Relaxed surfaces of PNLu12Zr11O41 (P1)

Miller indices refer to the conventional cell with roughly a = 11.8 Å, b = 8.9 Å, c = 10.9 Å, alpha = 78.8°, beta = 66.8°, gamma = 65.4°. A slab's termination, or an adsorbate's site, needn't be the most stable one. Unless it was free, the lattice is the bulk crystal's, which may come from another functional.

A (111) slab (24 Lu, 2 N, 82 O, 2 P and 22 Zr atoms), relaxed in r2SCAN with the first 63 atoms held:
132
Lattice="11.3092 0 0 5.6261 11.0263 0 0 0 28.7372" pbc="T T F"
O 8.664 0.559 11.518
O 2.562 0.871 11.469
O 8.471 3.939 11.483
O 14.148 8.137 11.464
O 11.586 4.45 11.607
Zr 12.751 2.829 11.724
Lu 7.125 2.267 11.922
Lu 7.221 9.842 11.912
Zr 12.821 9.895 11.913
P 6.92 6.423 12.036
Lu 12.566 6.376 12.042
O 6.209 7.83 12.12
O 11.531 8.395 12.221
O 5.982 0.339 12.384
O 5.726 5.498 12.421
O 5.172 2.806 12.546
O 11.092 2.106 12.713
Lu 9.935 4.267 12.948
Lu 4.073 0.975 13.05
Zr 4.111 4.395 13.031
O 5.365 10.126 12.959
N 8.136 6.302 13.081
Zr 9.691 7.907 13.061
Lu 4.247 8.218 13.116
Zr 9.802 0.632 13.258
O 2.627 2.83 13.425
O 10.829 6.228 13.394
O 14.279 6.309 13.534
O 8.718 9.973 13.496
O 8.443 2.265 13.633
O 14.047 9.82 13.647
O 4.106 4.382 15.09
O 4.095 0.857 15.197
O 9.82 4.191 15.167
O 9.34 8.145 15.181
O 1.523 0.723 15.313
O 9.527 0.578 15.406
O 7.226 4.254 15.357
Lu 8.429 6.034 15.386
O 4.217 8.047 15.355
Zr 8.313 10.146 15.538
Zr 8.344 2.624 15.632
Zr 14.122 6.215 15.611
Lu 2.524 2.68 15.678
Lu 14.023 9.663 15.848
O 12.75 4.807 15.91
O 12.908 7.727 16.11
O 12.062 10.221 16.32
O 6.729 6.437 16.588
O 6.601 9.524 16.555
O 6.674 2.149 16.651
Lu 5.578 4.3 16.709
Lu 10.933 8.293 16.719
Lu 11.254 0.587 16.776
Zr 11.007 4.226 16.849
Zr 5.29 0.738 16.869
O 12.113 2.578 16.922
Zr 5.502 7.868 17.03
O 9.956 6.209 17.109
O 4.055 6.016 17.215
O 9.501 10.1 17.233
O 4.025 2.559 17.311
O 9.515 2.703 17.288
O 6.811 0.815 7.641
O 1.668 0.649 7.733
O 10.387 0.626 7.678
O 12.296 4.616 7.701
O 10.309 8.02 7.694
O 12.879 8.077 7.8
Lu 11.633 2.444 7.983
O 6.737 8.075 7.998
O 4.693 4.275 8.084
O 7.291 4.42 8.142
Lu 11.528 9.854 8.107
Zr 11.515 6.457 8.217
Zr 5.928 10.054 8.176
Zr 6.009 2.635 8.281
Lu 5.947 6.082 8.573
O 9.637 10.121 9.048
Lu 8.69 0.686 9.098
O 9.87 2.752 9.074
O 15.475 9.61 9.082
O 4.447 1.885 9.201
Lu 2.839 4.625 9.155
O 9.761 5.991 9.214
O 4.001 6.55 9.154
Lu 8.708 8.115 9.163
Zr 2.873 0.711 9.391
Zr 14.139 8.13 9.408
O 1.668 2.626 9.628
Zr 8.717 4.271 9.582
O 7.268 2.373 9.782
O 12.682 6.454 9.836
O 12.826 9.942 9.804
O 6.951 10.168 9.834
O 7.164 6.182 10.475
O 2.901 4.472 11.334
O 8.805 8.425 11.291
O 15.337 9.841 17.798
O 11.221 1.048 18.83
O 11.02 8.138 18.817
O 5.329 0.667 18.934
O 5.489 4.204 18.906
O 10.993 4.473 18.926
O 5.317 7.587 18.956
Zr 9.617 6.323 19.205
Zr 3.995 2.47 19.372
P 15.043 10.052 19.374
O 8.658 0.41 19.473
Lu 9.711 2.557 19.505
Lu 4.072 5.917 19.534
O 8.383 7.883 19.515
O 2.717 0.94 19.628
O 8.347 4.832 19.559
O 13.904 9.027 19.688
Lu 9.399 9.937 19.664
O 2.846 4.015 19.829
Zr 12.207 8.039 20.392
N 16.298 9.95 20.36
Zr 0.822 0.585 20.46
Lu 6.707 0.763 20.522
Zr 6.681 4.162 20.509
O 13.527 6.471 20.539
Lu 12.264 4.576 20.583
Lu 6.483 8.172 20.575
O 7.962 2.546 20.811
O 10.898 6.421 20.821
O 5.363 2.489 20.912
O 11.471 2.511 21.031
O 11.351 9.813 21.004
O 7.645 9.953 21.016
O 5.839 5.943 21.066

A (312) slab (36 Lu, 3 N, 123 O, 3 P and 33 Zr atoms), relaxed in r2SCAN with the first 66 atoms held:
198
Lattice="13.7148 0 0 -1.8056 18.5605 0 0 0 25.4192" pbc="T T F"
N 5.619 12.692 11.28
O 11.404 0.554 11.631
O 6.401 3.626 11.714
O 10.429 9.831 11.676
O 12.37 12.726 11.838
O 0.6 15.585 11.79
O -0.265 3.374 11.941
O 8.68 6.328 11.868
O 1.426 6.461 11.883
O 3.328 9.364 11.893
O 7.755 15.682 11.979
Lu 10.647 7.539 12.207
O 4.036 0.46 12.326
Zr 13.417 1.117 12.293
Zr 8.421 4.136 12.348
Lu 5.741 10.191 12.34
Zr 12.435 10.516 12.317
Zr 7.496 13.391 12.274
Lu 9.724 16.825 12.277
Lu 6.647 0.949 12.446
O 7.628 9.192 12.386
O 2.688 12.143 12.423
Lu 0.921 13.336 12.387
O 6.722 18.459 12.352
Lu 1.814 4.304 12.453
Zr 3.518 7.298 12.483
O 12.631 8.553 12.637
Zr 2.63 16.479 12.588
O 11.694 17.733 12.608
O 10.362 3.575 12.761
O 9.395 12.745 12.825
O 1.666 1.163 12.875
O 5.439 7.813 12.906
O 4.49 17.249 12.941
O 3.402 2.818 12.963
O 11.937 6.034 13.02
O 0.489 11.054 13.049
O 2.882 14.613 13.043
O 10.965 15.268 13.004
O 8.196 2.318 13.117
O 3.649 5.39 13.06
Zr 7.432 7.388 13.227
Lu 4.406 13.151 13.226
Lu 10.031 1.257 13.281
O 7.133 11.624 13.262
Zr 6.476 16.708 13.274
P 3.141 1.311 13.357
Zr 12.167 4.086 13.423
Zr 2.371 10.406 13.354
Lu 9.061 10.557 13.355
Zr 11.201 13.365 13.428
Lu -0.722 16.253 13.395
Lu 5.253 4.018 13.462
Lu 0.127 7.108 13.546
O 6.245 14.477 13.663
O 7.227 5.19 13.754
O 12.285 1.828 13.86
O 2.143 8.117 13.943
O 9.443 8.128 13.896
O 11.343 11.181 13.942
O 1.284 16.949 13.934
O 8.505 17.467 13.928
O 5.717 1.961 14.047
O 4.418 10.949 13.957
O 0.482 4.955 14.14
O -0.442 14.039 14.08
N 9.911 5.638 8.008
O 4.856 8.776 8.041
O 0.26 11.99 7.992
O 9.013 14.906 8.016
O 3.021 1.353 8.198
O 0.912 2.781 8.176
O 4.074 18.012 8.233
O 3.124 5.44 8.311
O 11.119 17.828 8.299
O 12.002 8.632 8.421
Lu 1.021 0.567 8.538
O 7.935 2.258 8.512
O 2.283 14.811 8.543
Zr 2.787 3.383 8.658
Lu 5.027 6.69 8.714
Lu 0.156 9.852 8.685
O 10.846 11.561 8.703
Zr 10.743 15.69 8.747
O 11.582 2.199 8.827
Lu 9.941 3.587 8.768
Zr 11.523 6.421 8.823
Zr 6.619 9.654 8.819
O 6.54 11.976 8.839
Zr 1.953 12.674 8.828
Lu 9.057 12.782 8.802
O 6.449 5.128 8.923
O 8.659 10.099 8.937
O -0.929 15.161 8.877
O 7.897 18.486 8.894
Zr 7.665 0.217 8.98
O -0.068 5.738 8.981
Lu 4.129 15.979 9.021
O 1.564 8.207 9.054
O 4.079 12.439 9.125
O 6.965 7.735 9.23
O 5.685 14.337 9.206
O 0.579 17.686 9.405
Zr 11.56 0.318 9.501
O 4.587 2.818 9.497
Zr 10.61 9.722 9.518
O 1.969 10.792 9.5
Lu 4.321 0.389 9.563
Lu 8.432 6.273 9.588
Lu 12.434 12.805 9.604
Zr 6.551 3.29 9.69
Lu 13.252 3.511 9.714
Zr 1.699 6.313 9.662
Lu 3.442 9.342 9.705
P 5.492 12.83 9.665
O 10.667 13.947 9.714
Zr 0.821 15.731 9.736
Lu 7.637 15.652 9.756
O 5.91 16.895 9.788
O 11.453 4.685 9.934
O 10.299 7.534 10.072
O 9.649 16.648 10.141
O -0.075 1.184 10.246
O 6.428 1.061 10.344
O 1.877 4.13 10.315
O 8.561 4.11 10.316
O 5.476 9.933 10.318
O 12.676 10.526 10.266
O 0.843 13.423 10.266
O 3.766 7.129 10.404
O 8.09 13.619 10.402
O 2.805 16.683 10.499
N 3.261 1.043 14.933
O 7.298 7.503 15.321
O 6.292 16.748 15.324
O 10.02 1.107 15.444
O 2.26 10.414 15.429
O 11.924 4.011 15.468
O 9.269 10.337 15.513
O 4.537 13.25 15.502
O 11.016 13.36 15.528
O -0.731 16.37 15.531
O 5.494 4.139 15.616
O -0.502 9.966 15.626
O 4.293 6.899 15.724
O 0.275 0.51 15.828
O -0.093 7.449 15.751
O 3.397 16.145 15.781
Lu 6.46 14.516 15.917
Zr 5.112 1.82 15.95
Lu 7.38 5.256 16.025
Zr 9.28 8.107 16.002
Lu 1.525 17.19 15.998
Zr 8.31 17.452 16.044
Lu 12.261 1.744 16.055
Lu 2.474 7.886 16.066
Zr 4.205 11.097 16.081
Lu 11.38 11.229 16.077
Zr -0.643 14.317 16.195
Zr 0.211 4.908 16.364
O 8.454 15.485 16.402
O 7 1.243 16.538
O 9.442 6.222 16.465
P -0.681 8.692 16.486
O 6.102 10.531 16.558
Lu 1.978 1.539 16.686
O 11.504 8.622 16.723
O 7.709 12.955 16.667
Zr 3.341 14.389 16.724
O 0.426 3 16.768
O 8.554 3.701 16.79
Zr 4.185 5.122 16.795
O 2.134 5.76 16.781
Lu 5.825 8.171 16.811
O 1.253 14.841 16.758
Lu 4.905 17.512 16.813
O -0.533 12.373 16.869
Zr -1.689 17.395 16.935
O 10.061 18.041 16.866
O 2.982 18.55 16.896
Zr 8.969 1.726 17.002
O 3.688 3.032 17.048
O 3.897 9.208 17.018
Zr 8.124 11.014 16.991
Lu 1.063 11.052 17.026
Lu 10.721 4.561 17.114
Lu 9.766 13.97 17.095
O 2.888 12.236 17.281
O 8.089 8.921 17.434
O 11.626 15.219 17.414
O 5.015 15.171 17.501
O 7.058 18.209 17.469
O 10.798 2.464 17.639
O 12.587 5.421 17.63
O 5.863 6.021 17.556
O 0.04 18.106 17.629
O 0.291 8.98 17.666
O 9.907 11.827 17.659

A (10-1) slab (24 Lu, 2 N, 82 O, 2 P and 22 Zr atoms), relaxed in r2SCAN with the first 60 atoms held:
132
Lattice="8.871 0 0 1.6422 17.3145 0 0 0 26.8457" pbc="T T F"
O 7.322 1.162 11.109
O 3.078 15.993 11.135
O 8.869 12.985 11.216
N 4.615 4.651 11.318
O 5.743 12.831 11.276
O 8.438 9.868 11.402
Zr 0.423 0.455 11.48
O 2.708 6.678 11.475
P 4.217 6.163 11.691
Zr 7.444 11.722 11.7
Lu 4.95 14.862 11.7
Lu 6.344 3.144 11.777
Lu 6.805 8.358 11.826
Lu 1.495 14.354 11.828
Lu 1.366 8.7 11.922
Lu 3.039 2.547 12.011
Zr 4.182 11.376 12.027
Zr 0.642 5.26 12.113
Zr 7.568 17.03 12.139
O 3.247 13.193 12.283
O 8.632 7.17 12.367
O 5.882 10.249 12.364
O 4.917 1.47 12.517
O 9.53 16.277 12.454
O 8.124 3.987 12.562
O 2.687 10.177 12.593
O 2.192 4.289 12.816
O 6.568 15.502 12.921
O 1.554 0.937 13.136
O 4.591 6.52 13.161
O 7.554 11.966 13.685
O 4.206 15.05 13.793
O 6.026 3.384 13.888
O 1.397 14.085 14.107
O 6.837 8.377 14.159
O 1.198 8.663 14.165
O 4.317 11.624 14.223
O 6.208 0.038 14.274
O 0.561 5.549 14.451
Zr 3.331 13.418 14.532
O 3.334 2.556 14.584
Zr 5.199 1.75 14.683
Zr 8.603 7.399 14.677
Lu 9.414 15.989 14.747
Lu 6.217 10.477 14.767
Lu 2.642 10.085 14.861
Lu 7.769 3.972 14.966
Lu 2.362 4.441 14.996
Zr 5.231 7.013 15.044
Lu 5.943 15.457 15.002
Zr 1.873 1.07 15.14
O 7.829 14.512 15.058
Zr 8.718 12.755 15.218
O 4.361 8.865 15.316
O 6.962 5.959 15.41
O 0.783 2.802 15.512
O 1.853 12.033 15.573
O 3.758 0.161 15.7
O 3.802 5.828 15.704
O 2.199 16.985 15.687
O 4.196 11.674 7.507
O 9.348 6.012 7.567
O 3.469 3.247 7.684
O 8.946 2.819 8.096
O 3.637 8.589 8.095
O 7.729 17.295 8.11
O 6.347 5.503 8.199
O 4.489 17.002 8.223
Zr 3.021 10.435 8.389
O 9.848 11.139 8.368
O 7.09 14.105 8.371
Zr 8.225 4.695 8.463
Zr 6.339 16.072 8.616
Lu 2.222 1.896 8.677
Lu 5.285 7.283 8.692
O 3.727 5.853 8.839
Lu 7.446 1.42 8.9
Lu 1.859 6.705 8.944
Zr 4.646 4.028 9.027
Lu 5.426 12.606 8.988
Lu 8.858 13.059 8.991
Zr 2.998 15.767 9.099
O 0.282 0.138 9.29
Zr 8.497 9.746 9.312
O 7.026 8.467 9.444
O 1.544 14.412 9.396
O 4.589 14.537 9.372
O 6.61 3.289 9.51
O 7.329 11.464 9.469
O 1.302 8.703 9.698
O 3.86 2.374 10.042
O 3.936 11.084 10.033
O 9.351 5.329 10.086
O 6.418 16.331 10.549
O 1.359 2.039 10.736
O 5.112 7.236 10.891
O 7.923 11.087 16.062
O 4.574 13.985 16.073
O 6.441 2.399 16.159
O 8.803 7.71 16.605
O 5.381 10.721 16.698
O 9.039 16.066 16.815
O 2.427 9.864 17.116
O 5.46 7.285 17.2
O 8.175 4.219 17.271
O 1.944 1.228 17.405
O 2.346 4.298 17.406
N 8.729 13.459 17.36
Zr 0.886 2.976 17.59
Zr 4.411 9.134 17.609
Lu 7.352 6.22 17.736
O 6.828 15.441 17.704
Lu 3.89 5.77 17.849
Lu 1.419 11.77 17.766
P 8.388 14.98 17.806
Lu 5.451 17.293 17.883
Lu 1.858 16.883 17.952
Zr 6.463 2.751 18.107
Zr 4.542 13.895 18.141
Lu 6.9 11.117 18.166
Zr 0.951 8.404 18.255
O 5.732 4.66 18.383
O 2.895 7.579 18.396
O 3.852 15.93 18.418
O 8.296 1.727 18.481
O 2.99 12.85 18.509
O 5.029 1.547 18.568
O 9.029 10.219 18.678
O 5.97 12.861 18.848
O 5.598 9.62 19.007
O 8.69 7.069 19.105
O 9.124 15.489 19.062

A (01-1) slab (24 Lu, 2 N, 82 O, 2 P and 22 Zr atoms), relaxed in r2SCAN with the first 59 atoms held:
132
Lattice="11.6296 0 0 3.6563 13.2184 0 0 0 26.7826" pbc="T T F"
O 5.905 12.832 11.109
O 10.563 1.996 11.164
O 12.668 8.837 11.22
O 7.518 1.16 11.324
O 7.528 4.36 11.293
Lu 0.226 0.267 11.494
O 4.028 6.49 11.61
Lu 10.56 9.247 11.616
O 9.14 10.831 11.585
Zr 8.723 2.699 11.691
Lu 3.475 1.779 11.829
Zr 7.231 11.472 11.835
Zr 12.032 3.696 11.878
Lu 5.39 4.694 11.983
Zr 2.12 7.211 11.965
Zr 10.376 12.584 11.956
O 1.405 2.023 12.067
Lu 8.746 6.18 12.1
O 4.796 0.041 12.246
Zr 5.301 8.218 12.153
Lu 13.697 10.596 12.28
O 10.11 4.421 12.398
O 6.673 6.706 12.477
O 6.568 9.704 12.532
O 13.01 5.355 12.562
O 3.425 8.955 12.576
O 11.59 11.01 12.705
O 4.995 2.802 13.047
O 10.02 7.732 13.041
O 14.711 12.36 13.103
O 8.66 2.477 13.68
O 6.775 11.927 13.724
O 13.285 7.595 13.865
O 5.403 5.036 14.233
O 10.419 12.842 14.2
O 8.524 5.839 14.328
O 12.171 3.243 14.42
O 5.261 8.163 14.413
Lu 4.531 0.101 14.549
N 2.927 1.803 14.492
Lu 9.873 4.118 14.626
Zr 6.575 6.586 14.718
O 13.498 10.521 14.652
Lu 13.076 5.702 14.876
Lu 6.502 10.17 14.9
O 0.565 0.777 14.998
P 1.442 2.065 15.046
Zr 4.502 3.315 14.976
Zr 9.811 7.654 15.026
Lu 3.197 8.728 15.008
Zr 11.574 11.227 14.965
Zr 14.769 12.258 15.07
O 7.874 8.376 15.248
Lu 7.842 1.365 15.318
O 10.822 9.368 15.446
O 2.906 4.333 15.543
O 10.982 5.904 15.535
O 4.455 10.719 15.451
O 12.886 12.95 15.554
O 11.502 3.589 7.45
O 5.013 7.872 7.64
O 9.897 12.716 7.685
O 3.08 4.801 8.2
O 13.525 10.13 8.225
O 4.886 11.34 8.21
O 9.611 0.265 8.307
Lu 12.431 5.175 8.302
N 10.972 7.142 8.39
O 8.559 8.545 8.377
O 6.225 2.823 8.463
Lu 6.098 9.341 8.456
Zr 14.463 11.853 8.634
O 8.569 6.016 8.716
Lu 7.491 0.726 8.779
Lu 10.812 2.261 8.843
Zr 4.237 3.356 8.903
P 9.445 7.351 8.89
Lu 9.46 11.116 8.863
Zr 12.444 8.641 9.044
O 3.437 1.436 9.134
Zr 7.421 4.371 9.15
Lu 4.175 6.732 9.12
Zr 6.048 12.907 9.067
O 0.528 0.495 9.238
O 8.768 2.902 9.397
O 10.873 9.681 9.543
O 7.333 11.321 9.477
O 5.573 5.113 9.562
O 2.048 7.066 9.632
O 12.033 4.034 9.991
O 10.768 12.28 10.056
O 5.332 8.517 10.187
O 9.441 7.499 10.487
O 14.411 11.691 10.576
O 3.891 3.561 10.815
O 5.72 1.698 15.746
O 7.854 11.802 16.014
O 2.674 7.053 16.101
O 9.004 3.101 16.252
O 1.426 2.32 16.598
O 6.501 6.318 16.666
O 11.065 11.584 16.818
O 9.612 7.514 17.212
O 6.32 9.887 17.198
O 4.706 3.449 17.315
O 14.83 12.216 17.268
O 12.829 5.429 17.486
O 7.717 1.157 17.562
Zr 4.501 10.679 17.582
Zr 10.97 6.107 17.736
Lu 7.584 8.138 17.723
O 3.385 9.039 17.707
Lu 2.617 3.856 17.814
Zr 5.828 1.858 17.868
Zr 7.687 11.682 17.945
Lu 12.714 12.606 17.921
Zr 2.439 7.2 18.015
Lu 10.916 9.762 17.98
Zr 8.997 2.907 18.22
Lu 0.816 1.008 18.277
O 4.867 0.238 18.445
O 12.081 7.749 18.411
O 8.784 10.075 18.438
O 5.679 12.209 18.427
Lu 5.851 5.39 18.451
O 10.265 1.38 18.607
O 9.998 4.615 18.569
O 3.677 5.781 18.677
O 7.019 3.392 18.773
O 12.282 10.926 18.994
O 1.922 2.423 19.143
O 6.803 7.008 19.219
